Relaxed structures from a DFT study of interstitial C at the Si core of the basal 30° Shockley partial in SiC (P63mc)

They can include metastable forms and reference structures, such as a clean host or a free molecule. Learned potentials proposed many of the starting structures, and made any amorphous part.

The defect in the perfect supercell (C449Si448, charge +2), relaxed in r2SCAN:
897
Lattice="18.6574 -20.1532 -1.5388 18.6574 20.1532 1.5388 0 0 12.3107" pbc="T T T"
C 18.924 -17.924 -1.091
C 17.753 -15.678 0.035
Si 15.958 -15.077 0.007
Si 21.353 -15.074 0.033
C 15.985 -13.209 0.003
C 21.33 -13.206 0.01
Si 14.203 -12.582 0.002
Si 19.549 -12.583 0.005
Si 24.884 -12.589 0.005
C 14.212 -10.695 0.001
C 19.545 -10.697 0.001
C 24.877 -10.698 0.003
Si 10.659 -10.075 0.001
Si 15.989 -10.07 0.002
Si 21.325 -10.068 0.003
Si 26.656 -10.075 0.002
C 10.661 -8.188 0.001
C 15.991 -8.186 0.001
C 21.322 -8.185 0.002
C 26.653 -8.188 0.001
Si 7.108 -7.561 0.001
Si 12.437 -7.555 0.001
Si 17.768 -7.552 0.002
Si 23.1 -7.553 0.002
Si 28.43 -7.559 0
C 7.109 -5.664 0.001
C 12.438 -5.662 0.002
C 17.768 -5.661 0.002
C 23.099 -5.661 0.001
C 28.429 -5.664 0
Si 5.335 -5.046 0.001
Si 10.662 -5.039 0.002
Si 15.992 -5.036 0.002
Si 21.322 -5.036 0.001
Si 26.651 -5.039 0
Si 31.978 -5.048 -0.001
C 5.333 -3.153 0.001
C 10.662 -3.151 0.002
C 26.651 -3.15 0
C 31.979 -3.155 -0.001
C 15.992 -3.15 0.002
C 21.322 -3.149 0.001
Si 3.561 -2.534 0
Si 8.888 -2.521 0.002
Si 14.216 -2.519 0.002
Si 19.545 -2.518 0.001
Si 24.873 -2.519 0
Si 30.199 -2.523 -0.001
C 35.477 -0.685 -0.01
C 3.557 -0.629 0
C 8.886 -0.625 0.003
C 14.215 -0.625 0.002
C 19.545 -0.624 0.001
C 24.874 -0.624 0
C 30.203 -0.626 -0.002
Si 5.345 -0.005 0.003
Si 10.666 -0.001 0.003
Si 15.993 -0.001 0.002
Si 21.321 0 0.001
Si 26.648 -0.001 -0.001
Si 17.679 -17.508 0.257
C 15.098 -15.736 1.542
C 20.438 -15.727 1.547
C 13.324 -13.224 1.54
C 18.66 -13.207 1.549
C 23.992 -13.221 1.545
Si 16.876 -12.58 1.545
C 11.548 -10.7 1.54
C 16.88 -10.694 1.541
C 22.213 -10.692 1.544
Si 13.322 -10.071 1.541
Si 18.657 -10.068 1.542
Si 23.992 -10.07 1.543
C 7.996 -8.189 1.54
C 13.326 -8.186 1.54
C 18.657 -8.185 1.541
C 23.988 -8.185 1.541
C 29.318 -8.189 1.539
Si 9.773 -7.557 1.54
Si 15.102 -7.553 1.541
Si 20.434 -7.551 1.541
Si 25.765 -7.555 1.54
C 9.773 -5.663 1.54
C 15.103 -5.661 1.54
C 20.433 -5.66 1.54
C 25.764 -5.662 1.539
C 31.093 -5.666 1.538
Si 7.998 -5.041 1.54
Si 13.327 -5.037 1.541
Si 18.657 -5.035 1.54
Si 23.987 -5.037 1.539
Si 29.315 -5.042 1.538
C 7.997 -3.151 1.541
C 13.327 -3.15 1.541
C 29.316 -3.151 1.538
C 18.657 -3.149 1.54
C 23.986 -3.149 1.539
Si 6.225 -2.524 1.541
Si 11.552 -2.519 1.541
Si 16.88 -2.518 1.54
Si 22.209 -2.518 1.539
Si 27.536 -2.52 1.538
Si 32.861 -2.529 1.538
C 0.882 -0.627 1.523
C 6.221 -0.625 1.542
C 11.551 -0.625 1.542
C 16.88 -0.624 1.54
C 22.209 -0.624 1.539
C 27.539 -0.625 1.538
C 32.87 -0.624 1.536
Si 2.682 -0.013 1.536
Si 8.005 -0.002 1.543
Si 13.329 -0.001 1.541
Si 18.657 0 1.54
Si 23.984 0 1.539
Si 29.311 -0.002 1.537
Si 34.64 -0.017 1.548
C 8.003 1.888 1.545
C 13.328 1.887 1.541
C 18.657 1.888 1.54
C 23.986 1.888 1.538
C 29.315 1.887 1.537
C 34.663 1.891 1.536
Si 9.783 2.52 1.543
Si 15.106 2.518 1.541
Si 20.433 2.518 1.539
Si 25.759 2.519 1.538
Si 31.083 2.521 1.537
C 9.777 4.414 1.542
C 15.104 4.413 1.54
C 20.434 4.413 1.539
C 25.763 4.414 1.538
C 31.092 4.414 1.539
Si 8.006 5.041 1.544
Si 13.33 5.036 1.541
Si 18.657 5.035 1.539
Si 23.985 5.037 1.539
Si 29.31 5.04 1.538
C 7.998 6.928 1.543
C 13.327 6.925 1.54
C 18.657 6.925 1.539
C 23.987 6.926 1.539
C 29.317 6.927 1.539
Si 11.552 7.556 1.541
Si 16.881 7.553 1.54
Si 22.21 7.554 1.539
Si 27.537 7.558 1.539
C 16.88 9.449 1.539
C 11.549 9.451 1.54
C 22.211 9.45 1.539
C 27.541 9.452 1.539
Si 13.326 10.071 1.54
Si 18.657 10.068 1.539
Si 23.988 10.072 1.539
C 13.325 11.961 1.539
C 18.657 11.96 1.538
C 23.989 11.962 1.54
Si 15.1 12.585 1.538
Si 20.434 12.585 1.538
C 15.1 14.483 1.537
C 20.434 14.486 1.538
Si 18.656 15.092 1.536
C 18.653 17.003 1.531
Si 16.841 17.566 1.535
C 18.673 -18.268 1.606
Si 20.46 -17.616 1.578
Si 18.671 -15.074 1.574
Si 22.222 -12.578 1.551
C 2.728 1.886 1.593
Si 4.51 2.527 1.572
C 4.456 4.419 1.551
Si 17.76 -17.626 3.126
C 17.769 -15.734 3.089
Si 15.985 -15.104 3.083
Si 21.336 -15.102 3.092
C 15.991 -13.223 3.08
C 21.326 -13.22 3.084
Si 14.209 -12.589 3.079
Si 19.553 -12.577 3.088
Si 24.884 -12.589 3.084
C 14.214 -10.698 3.079
C 19.548 -10.692 3.082
C 24.878 -10.698 3.081
Si 10.659 -10.075 3.079
Si 15.989 -10.069 3.081
Si 21.326 -10.066 3.083
Si 26.656 -10.075 3.08
C 10.661 -8.188 3.079
C 15.991 -8.186 3.08
C 21.323 -8.183 3.08
C 26.653 -8.188 3.079
Si 7.108 -7.56 3.078
Si 12.437 -7.555 3.079
Si 17.768 -7.552 3.08
Si 23.1 -7.552 3.08
Si 28.43 -7.558 3.078
C 7.108 -5.664 3.079
C 12.438 -5.662 3.079
C 17.768 -5.661 3.079
C 23.099 -5.66 3.079
C 28.428 -5.663 3.077
Si 5.333 -5.045 3.079
Si 10.662 -5.039 3.079
Si 15.992 -5.036 3.079
Si 21.322 -5.035 3.079
Si 26.651 -5.039 3.078
Si 31.978 -5.046 3.077
C 5.332 -3.152 3.079
C 10.662 -3.151 3.08
C 26.651 -3.15 3.077
C 31.979 -3.153 3.076
C 15.992 -3.15 3.079
C 21.322 -3.149 3.078
Si 3.56 -2.528 3.082
Si 8.888 -2.521 3.08
Si 14.216 -2.519 3.08
Si 19.544 -2.517 3.079
Si 24.873 -2.519 3.078
Si 30.199 -2.523 3.077
C 3.553 -0.626 3.078
C 8.886 -0.625 3.081
C 14.215 -0.625 3.08
C 19.545 -0.624 3.079
C 24.874 -0.624 3.077
C 30.203 -0.626 3.076
C 35.535 -0.63 3.075
Si 5.342 -0.006 3.084
Si 10.666 -0.001 3.081
Si 15.993 -0.001 3.079
Si 21.32 0 3.078
Si 26.648 -0.001 3.077
Si 31.973 -0.006 3.077
C 5.356 1.885 3.102
C 10.665 1.887 3.082
C 15.993 1.887 3.079
C 21.321 1.888 3.078
C 26.65 1.888 3.076
C 31.977 1.885 3.074
Si 7.133 2.522 3.091
Si 12.444 2.519 3.08
Si 17.769 2.518 3.079
Si 23.096 2.519 3.077
Si 28.422 2.52 3.076
Si 33.733 2.524 3.09
C 7.116 4.415 3.085
C 12.44 4.413 3.08
C 17.769 4.413 3.078
C 23.098 4.413 3.077
C 28.427 4.414 3.077
Si 5.348 5.048 3.091
Si 10.667 5.038 3.081
Si 15.993 5.035 3.079
Si 21.321 5.036 3.078
Si 26.647 5.038 3.077
Si 31.969 5.045 3.08
C 10.663 6.926 3.08
C 15.992 6.925 3.079
C 21.322 6.925 3.078
C 26.652 6.926 3.078
Si 8.889 7.559 3.081
Si 14.216 7.554 3.079
Si 19.545 7.553 3.078
Si 24.874 7.556 3.078
Si 30.2 7.561 3.079
C 14.215 9.45 3.078
C 19.546 9.45 3.078
C 8.885 9.453 3.08
C 24.876 9.451 3.078
Si 10.662 10.075 3.079
Si 15.992 10.069 3.078
Si 21.323 10.07 3.078
Si 26.652 10.075 3.078
C 15.991 11.961 3.077
C 21.323 11.962 3.078
Si 12.436 12.591 3.078
Si 17.768 12.584 3.077
Si 23.101 12.589 3.078
C 17.767 14.485 3.076
C 23.101 14.488 3.078
Si 15.984 15.091 3.08
Si 21.326 15.1 3.078
C 15.981 16.983 3.084
C 21.326 16.997 3.078
Si 19.554 17.599 3.089
C 18.667 -18.273 4.619
Si 20.445 -17.629 4.63
C 15.099 -15.738 4.616
C 20.436 -15.736 4.624
Si 18.662 -15.1 4.624
C 13.324 -13.225 4.617
C 18.659 -13.22 4.621
C 23.991 -13.224 4.622
Si 16.879 -12.586 4.619
Si 22.219 -12.586 4.622
C 11.549 -10.7 4.617
C 16.88 -10.698 4.618
C 22.213 -10.696 4.62
Si 13.323 -10.073 4.618
Si 18.657 -10.068 4.62
Si 23.991 -10.071 4.62
C 7.996 -8.189 4.617
C 13.326 -8.187 4.618
C 18.657 -8.185 4.619
C 23.988 -8.186 4.619
C 29.318 -8.189 4.617
Si 9.772 -7.557 4.618
Si 15.102 -7.553 4.619
Si 20.434 -7.551 4.619
Si 25.765 -7.555 4.618
C 9.773 -5.663 4.618
C 15.103 -5.662 4.618
C 20.433 -5.66 4.618
C 25.763 -5.662 4.617
C 31.092 -5.665 4.615
Si 7.998 -5.041 4.618
Si 13.327 -5.037 4.618
Si 18.657 -5.035 4.618
Si 23.986 -5.037 4.617
Si 29.314 -5.042 4.616
C 7.997 -3.151 4.618
C 13.327 -3.15 4.618
C 29.315 -3.152 4.615
C 18.657 -3.149 4.618
C 23.986 -3.149 4.617
Si 6.224 -2.524 4.619
Si 11.552 -2.519 4.619
Si 16.88 -2.518 4.618
Si 22.209 -2.518 4.617
Si 27.536 -2.52 4.616
Si 32.865 -2.526 4.614
C 0.891 -0.629 4.606
C 6.221 -0.627 4.621
C 11.551 -0.625 4.619
C 16.88 -0.624 4.618
C 22.209 -0.624 4.617
C 27.538 -0.625 4.615
C 32.869 -0.626 4.613
Si 2.672 -0.005 4.62
Si 8.004 -0.002 4.621
Si 13.329 -0.001 4.619
Si 18.657 0 4.618
Si 23.984 -0.001 4.616
Si 29.31 -0.002 4.614
Si 34.639 -0.007 4.617
C 2.678 1.889 4.635
C 8.006 1.887 4.627
C 13.329 1.887 4.619
C 18.657 1.888 4.617
C 23.985 1.888 4.616
C 29.313 1.887 4.614
C 34.646 1.889 4.616
Si 4.461 2.523 4.633
Si 9.784 2.519 4.623
Si 15.106 2.518 4.618
Si 20.433 2.518 4.617
Si 25.758 2.519 4.615
Si 31.081 2.521 4.615
C 4.448 4.417 4.624
C 9.777 4.414 4.621
C 15.105 4.413 4.618
C 20.434 4.413 4.617
C 25.762 4.414 4.616
C 31.09 4.414 4.616
Si 8.006 5.041 4.623
Si 13.33 5.036 4.619
Si 18.657 5.035 4.617
Si 23.984 5.037 4.616
Si 29.309 5.04 4.616
C 7.999 6.928 4.621
C 13.327 6.925 4.618
C 18.657 6.925 4.617
C 23.987 6.926 4.617
C 29.316 6.927 4.617
Si 11.553 7.556 4.619
Si 16.881 7.553 4.617
Si 22.21 7.555 4.617
Si 27.537 7.558 4.617
C 16.88 9.449 4.617
C 11.549 9.451 4.618
C 22.211 9.45 4.616
C 27.541 9.452 4.617
Si 13.326 10.071 4.617
Si 18.657 10.069 4.616
Si 23.987 10.073 4.617
C 13.325 11.961 4.617
C 18.657 11.961 4.616
C 23.988 11.963 4.617
Si 15.1 12.585 4.617
Si 20.434 12.587 4.617
C 15.099 14.482 4.618
C 20.434 14.487 4.616
Si 18.656 15.098 4.616
C 18.655 16.996 4.616
Si 16.875 17.618 4.616
Si 18.647 20.138 4.62
Si 17.756 -17.628 6.11
C 35.537 -0.628 6.15
Si 33.741 2.522 6.149
C 17.767 -15.738 6.156
Si 15.983 -15.106 6.152
Si 21.333 -15.104 6.157
C 15.991 -13.225 6.156
C 21.325 -13.222 6.16
Si 14.209 -12.59 6.155
Si 19.55 -12.585 6.158
Si 24.884 -12.59 6.159
C 14.214 -10.7 6.156
C 19.546 -10.697 6.159
C 24.878 -10.698 6.158
Si 10.659 -10.075 6.156
Si 15.989 -10.071 6.157
Si 21.325 -10.068 6.158
Si 26.656 -10.075 6.158
C 10.661 -8.188 6.156
C 15.991 -8.187 6.157
C 21.322 -8.185 6.157
C 26.653 -8.188 6.157
Si 7.108 -7.56 6.156
Si 12.437 -7.556 6.157
Si 17.768 -7.552 6.158
Si 23.1 -7.553 6.157
Si 28.429 -7.559 6.156
C 7.108 -5.664 6.156
C 12.438 -5.663 6.157
C 17.768 -5.661 6.157
C 23.099 -5.661 6.156
C 28.428 -5.664 6.154
Si 5.333 -5.044 6.156
Si 10.662 -5.039 6.157
Si 15.992 -5.036 6.157
Si 21.322 -5.035 6.157
Si 26.65 -5.039 6.155
Si 31.979 -5.046 6.153
C 5.332 -3.152 6.157
C 10.662 -3.151 6.157
C 26.65 -3.151 6.154
C 31.98 -3.153 6.152
C 15.992 -3.15 6.157
C 21.322 -3.149 6.156
Si 3.559 -2.526 6.155
Si 8.888 -2.521 6.158
Si 14.216 -2.519 6.157
Si 19.545 -2.518 6.156
Si 24.872 -2.519 6.155
Si 30.2 -2.523 6.153
C 3.556 -0.626 6.157
C 8.886 -0.626 6.159
C 14.216 -0.625 6.158
C 19.545 -0.624 6.156
C 24.873 -0.625 6.155
C 30.202 -0.626 6.153
Si 5.338 -0.003 6.16
Si 10.666 -0.002 6.159
Si 15.993 -0.001 6.157
Si 21.321 0 6.156
Si 26.646 -0.001 6.154
Si 31.972 -0.004 6.151
C 5.338 1.887 6.166
C 10.666 1.887 6.16
C 15.993 1.887 6.157
C 21.321 1.888 6.156
C 26.647 1.887 6.153
C 31.974 1.887 6.151
Si 7.119 2.521 6.163
Si 12.444 2.519 6.159
Si 17.77 2.518 6.156
Si 23.096 2.519 6.155
Si 28.418 2.52 6.152
C 7.112 4.415 6.16
C 12.441 4.413 6.158
C 17.769 4.413 6.156
C 23.098 4.413 6.155
C 28.426 4.414 6.154
Si 5.342 5.044 6.162
Si 10.668 5.038 6.159
Si 15.993 5.035 6.157
Si 21.321 5.036 6.155
Si 26.647 5.038 6.155
Si 31.974 5.043 6.154
C 10.663 6.926 6.158
C 15.992 6.924 6.156
C 21.322 6.925 6.155
C 26.651 6.926 6.155
Si 8.89 7.56 6.159
Si 14.216 7.554 6.157
Si 19.545 7.553 6.155
Si 24.873 7.556 6.155
Si 30.201 7.561 6.156
C 14.215 9.45 6.156
C 19.546 9.449 6.155
C 8.885 9.453 6.158
C 24.876 9.451 6.155
Si 10.663 10.075 6.157
Si 15.992 10.069 6.156
Si 21.323 10.071 6.155
Si 26.652 10.075 6.156
C 15.991 11.96 6.155
C 21.323 11.962 6.155
Si 12.436 12.591 6.155
Si 17.767 12.586 6.154
Si 23.1 12.591 6.155
C 17.766 14.485 6.153
C 23.1 14.488 6.156
Si 15.988 15.103 6.154
Si 21.325 15.105 6.156
C 15.988 16.998 6.152
C 21.323 17 6.155
Si 19.549 17.622 6.154
C 18.664 -18.281 7.63
Si 20.442 -17.617 7.695
C 15.095 -15.739 7.691
C 20.437 -15.73 7.702
Si 18.664 -15.1 7.686
C 13.324 -13.225 7.694
C 18.656 -13.225 7.698
C 23.991 -13.223 7.698
Si 16.877 -12.587 7.693
Si 22.221 -12.58 7.692
C 11.549 -10.7 7.695
C 16.88 -10.699 7.696
C 22.213 -10.693 7.696
Si 13.324 -10.073 7.695
Si 18.656 -10.069 7.697
Si 23.992 -10.07 7.696
C 7.996 -8.189 7.695
C 13.326 -8.188 7.696
C 18.657 -8.186 7.696
C 23.988 -8.185 7.696
C 29.317 -8.19 7.694
Si 9.772 -7.558 7.695
Si 15.102 -7.554 7.696
Si 20.434 -7.552 7.696
Si 25.765 -7.555 7.695
C 9.773 -5.663 7.695
C 15.103 -5.662 7.696
C 20.433 -5.661 7.696
C 25.764 -5.662 7.694
C 31.092 -5.666 7.691
Si 7.998 -5.042 7.695
Si 13.327 -5.038 7.696
Si 18.657 -5.036 7.696
Si 23.986 -5.037 7.695
Si 29.314 -5.042 7.693
C 7.998 -3.151 7.696
C 13.327 -3.15 7.696
C 29.314 -3.153 7.691
C 18.657 -3.149 7.696
C 23.986 -3.15 7.694
Si 6.225 -2.524 7.695
Si 11.552 -2.52 7.696
Si 16.88 -2.518 7.696
Si 22.209 -2.518 7.695
Si 27.535 -2.521 7.693
Si 32.864 -2.527 7.689
C 0.892 -0.637 7.677
C 6.221 -0.626 7.697
C 11.551 -0.625 7.697
C 16.88 -0.625 7.696
C 22.209 -0.624 7.695
C 27.536 -0.626 7.692
C 32.866 -0.628 7.689
Si 2.671 -0.006 7.694
Si 8.003 -0.003 7.698
Si 13.33 -0.001 7.697
Si 18.657 0 7.695
Si 23.984 -0.001 7.694
Si 29.306 -0.003 7.69
Si 34.637 -0.009 7.682
C 2.669 1.888 7.709
C 8.001 1.887 7.7
C 13.329 1.887 7.697
C 18.657 1.888 7.695
C 23.985 1.888 7.694
C 29.306 1.886 7.689
C 34.64 1.887 7.684
Si 4.453 2.522 7.7
Si 9.781 2.519 7.698
Si 15.106 2.518 7.696
Si 20.433 2.518 7.695
Si 25.759 2.519 7.693
Si 31.071 2.521 7.683
C 4.446 4.416 7.7
C 9.776 4.413 7.697
C 15.105 4.413 7.696
C 20.434 4.413 7.694
C 25.763 4.413 7.694
C 31.089 4.414 7.692
Si 8.005 5.041 7.698
Si 13.33 5.036 7.696
Si 18.657 5.035 7.695
Si 23.985 5.037 7.694
Si 29.309 5.041 7.693
C 7.999 6.927 7.698
C 13.328 6.925 7.696
C 18.657 6.924 7.694
C 23.987 6.925 7.694
C 29.316 6.927 7.694
Si 11.553 7.557 7.697
Si 16.881 7.553 7.695
Si 22.21 7.554 7.694
Si 27.537 7.559 7.694
C 16.88 9.449 7.694
C 11.55 9.451 7.696
C 22.211 9.45 7.694
C 27.541 9.452 7.694
Si 13.327 10.072 7.695
Si 18.657 10.069 7.694
Si 23.987 10.073 7.694
C 13.325 11.962 7.694
C 18.657 11.96 7.692
C 23.988 11.963 7.694
Si 15.101 12.588 7.693
Si 20.434 12.588 7.693
C 15.1 14.486 7.691
C 20.434 14.487 7.693
Si 18.656 15.102 7.69
C 18.655 16.997 7.687
Si 16.877 17.623 7.689
Si 18.656 20.14 7.684
Si 17.613 -17.602 8.978
C 17.764 -15.762 9.231
Si 15.972 -15.101 9.232
Si 21.35 -15.076 9.216
C 15.992 -13.226 9.233
C 21.329 -13.208 9.233
Si 14.207 -12.589 9.233
Si 19.549 -12.584 9.233
Si 24.884 -12.589 9.236
C 14.215 -10.7 9.234
C 19.545 -10.698 9.236
C 24.877 -10.698 9.236
Si 10.658 -10.075 9.233
Si 15.99 -10.071 9.234
Si 21.325 -10.069 9.235
Si 26.656 -10.075 9.235
C 10.661 -8.188 9.234
C 15.992 -8.187 9.235
C 21.322 -8.185 9.235
C 26.653 -8.188 9.234
Si 7.108 -7.56 9.233
Si 12.437 -7.555 9.234
Si 17.768 -7.553 9.235
Si 23.1 -7.553 9.235
Si 28.429 -7.558 9.233
C 7.109 -5.664 9.234
C 12.438 -5.662 9.235
C 17.768 -5.661 9.235
C 23.099 -5.661 9.234
C 28.428 -5.663 9.232
Si 5.334 -5.046 9.233
Si 10.662 -5.039 9.234
Si 15.992 -5.036 9.235
Si 21.322 -5.036 9.234
Si 26.651 -5.039 9.233
Si 31.977 -5.048 9.229
C 5.333 -3.152 9.234
C 10.662 -3.151 9.235
C 26.651 -3.15 9.232
C 31.977 -3.156 9.227
C 15.992 -3.15 9.235
C 21.322 -3.149 9.234
Si 3.562 -2.529 9.229
Si 8.888 -2.521 9.235
Si 14.216 -2.519 9.235
Si 19.545 -2.518 9.234
Si 24.873 -2.519 9.233
Si 30.197 -2.525 9.229
C 3.556 -0.624 9.236
C 8.886 -0.625 9.236
C 14.216 -0.625 9.235
C 19.545 -0.624 9.234
C 24.874 -0.625 9.233
C 30.196 -0.629 9.228
C 35.533 -0.634 9.225
Si 5.341 -0.005 9.235
Si 10.666 -0.002 9.236
Si 15.993 -0.001 9.235
Si 21.321 0 9.234
Si 26.647 -0.001 9.232
Si 31.963 -0.009 9.222
C 5.337 1.886 9.236
C 10.665 1.887 9.236
C 15.993 1.887 9.235
C 21.321 1.888 9.233
C 26.649 1.887 9.232
C 31.954 1.882 9.22
Si 7.122 2.521 9.237
Si 12.443 2.519 9.236
Si 17.77 2.518 9.234
Si 23.096 2.519 9.233
Si 28.421 2.519 9.231
Si 33.701 2.524 9.193
C 7.113 4.415 9.237
C 12.44 4.413 9.235
C 17.769 4.413 9.234
C 23.098 4.413 9.233
C 28.427 4.413 9.232
Si 5.345 5.046 9.233
Si 10.667 5.038 9.236
Si 15.993 5.035 9.234
Si 21.321 5.036 9.233
Si 26.647 5.038 9.232
Si 31.969 5.045 9.23
C 10.663 6.926 9.236
C 15.992 6.924 9.234
C 21.322 6.925 9.233
C 26.652 6.926 9.233
Si 8.889 7.559 9.236
Si 14.216 7.554 9.234
Si 19.545 7.553 9.233
Si 24.874 7.556 9.233
Si 30.2 7.561 9.233
C 14.214 9.45 9.234
C 19.546 9.449 9.233
C 8.885 9.453 9.235
C 24.876 9.451 9.233
Si 10.662 10.075 9.235
Si 15.991 10.069 9.233
Si 21.323 10.07 9.232
Si 26.652 10.075 9.233
C 15.99 11.959 9.231
C 21.323 11.961 9.232
Si 12.436 12.591 9.232
Si 17.767 12.584 9.23
Si 23.101 12.59 9.233
C 17.765 14.481 9.227
C 23.1 14.487 9.233
Si 15.987 15.102 9.228
Si 21.325 15.104 9.232
C 15.988 16.997 9.227
C 21.325 16.998 9.232
Si 19.55 17.616 9.22
C 18.397 -18.653 10.331
C 0.911 -0.683 10.717
Si 34.612 -0.031 10.746
C 34.577 1.872 10.738
Si 18.651 20.122 10.734
Si 20.713 -17.506 10.832
C 15.102 -15.731 10.774
C 20.474 -15.677 10.78
Si 18.66 -15.108 10.777
C 13.324 -13.224 10.772
C 18.657 -13.232 10.772
C 23.991 -13.223 10.776
Si 16.876 -12.585 10.772
Si 22.221 -12.58 10.776
C 11.548 -10.7 10.772
C 16.881 -10.699 10.773
C 22.213 -10.694 10.775
Si 13.323 -10.071 10.772
Si 18.657 -10.068 10.774
Si 23.992 -10.07 10.775
C 7.996 -8.189 10.772
C 13.326 -8.187 10.773
C 18.657 -8.186 10.774
C 23.988 -8.186 10.774
C 29.317 -8.19 10.772
Si 9.773 -7.557 10.773
Si 15.102 -7.553 10.773
Si 20.434 -7.552 10.774
Si 25.765 -7.555 10.773
C 9.773 -5.663 10.773
C 15.103 -5.662 10.773
C 20.433 -5.661 10.773
C 25.764 -5.662 10.772
C 31.093 -5.666 10.77
Si 7.998 -5.042 10.773
Si 13.327 -5.037 10.773
Si 18.657 -5.036 10.773
Si 23.986 -5.037 10.773
Si 29.314 -5.042 10.771
C 7.997 -3.151 10.774
C 13.327 -3.15 10.774
C 29.315 -3.152 10.77
C 18.657 -3.149 10.773
C 23.986 -3.15 10.772
Si 6.225 -2.524 10.773
Si 11.552 -2.52 10.774
Si 16.88 -2.518 10.773
Si 22.209 -2.518 10.773
Si 27.536 -2.52 10.771
Si 32.855 -2.535 10.765
C 6.222 -0.625 10.775
C 11.551 -0.625 10.775
C 16.88 -0.625 10.774
C 22.21 -0.624 10.772
C 27.538 -0.625 10.771
C 32.853 -0.636 10.762
Si 2.682 -0.015 10.776
Si 8.004 -0.002 10.775
Si 13.329 -0.001 10.774
Si 18.657 0 10.773
Si 23.984 -0.001 10.772
Si 29.309 -0.003 10.77
C 2.663 1.892 10.791
C 8.002 1.887 10.776
C 13.328 1.887 10.774
C 18.657 1.887 10.773
C 23.986 1.888 10.772
C 29.314 1.887 10.771
Si 4.476 2.525 10.769
Si 9.782 2.519 10.775
Si 15.106 2.518 10.774
Si 20.433 2.518 10.772
Si 25.759 2.519 10.771
Si 31.081 2.521 10.77
C 4.45 4.418 10.775
C 9.776 4.414 10.775
C 15.105 4.413 10.773
C 20.434 4.413 10.772
C 25.763 4.413 10.771
C 31.092 4.414 10.771
Si 8.005 5.041 10.775
Si 13.33 5.036 10.774
Si 18.657 5.035 10.772
Si 23.985 5.037 10.772
Si 29.309 5.04 10.771
C 7.998 6.928 10.775
C 13.327 6.925 10.774
C 18.657 6.925 10.772
C 23.987 6.925 10.772
C 29.317 6.927 10.772
Si 11.552 7.556 10.774
Si 16.881 7.553 10.773
Si 22.21 7.554 10.772
Si 27.537 7.558 10.772
C 16.88 9.449 10.772
C 11.549 9.451 10.773
C 22.211 9.45 10.772
C 27.541 9.452 10.772
Si 13.326 10.071 10.772
Si 18.657 10.068 10.771
Si 23.988 10.072 10.771
C 13.324 11.961 10.771
C 18.657 11.96 10.77
C 23.989 11.962 10.771
Si 15.1 12.585 10.769
Si 20.435 12.585 10.77
C 15.099 14.481 10.766
C 20.434 14.483 10.77
Si 18.654 15.089 10.763
C 18.652 16.983 10.756
Si 16.874 17.612 10.763
Si 31.973 -0.005 12.308
C 5.341 1.89 12.319
C 10.665 1.887 12.314
C 15.992 1.887 12.312
C 21.321 1.888 12.311
C 26.65 1.888 12.31
C 31.984 1.887 12.31
Si 7.127 2.522 12.315
Si 12.443 2.519 12.313
Si 17.769 2.518 12.312
Si 23.096 2.519 12.31
Si 28.421 2.52 12.31
Si 33.744 2.535 12.308
C 7.113 4.415 12.315
C 12.44 4.413 12.313
C 17.769 4.413 12.311
C 23.098 4.413 12.31
C 28.428 4.414 12.31
Si 5.346 5.048 12.316
Si 10.667 5.038 12.314
Si 15.993 5.035 12.312
Si 21.321 5.036 12.311
Si 26.648 5.038 12.31
Si 31.969 5.045 12.31
C 10.663 6.926 12.313
C 15.992 6.925 12.312
C 21.322 6.925 12.311
C 26.652 6.926 12.311
Si 8.889 7.559 12.314
Si 14.216 7.554 12.312
Si 19.545 7.553 12.311
Si 24.874 7.556 12.311
Si 30.2 7.561 12.311
C 14.214 9.45 12.311
C 19.546 9.449 12.31
C 8.884 9.453 12.313
C 24.876 9.451 12.311
Si 10.662 10.075 12.312
Si 15.991 10.069 12.31
Si 21.323 10.07 12.31
Si 26.652 10.075 12.311
C 15.99 11.96 12.309
C 21.323 11.961 12.31
Si 12.436 12.591 12.31
Si 17.767 12.583 12.309
Si 23.102 12.587 12.31
C 17.766 14.483 12.307
C 23.104 14.483 12.311
Si 15.983 15.09 12.303
Si 21.33 15.092 12.308
C 15.979 16.983 12.297
C 21.334 16.984 12.308
Si 19.563 17.566 12.278
Si 18.621 19.811 13.79
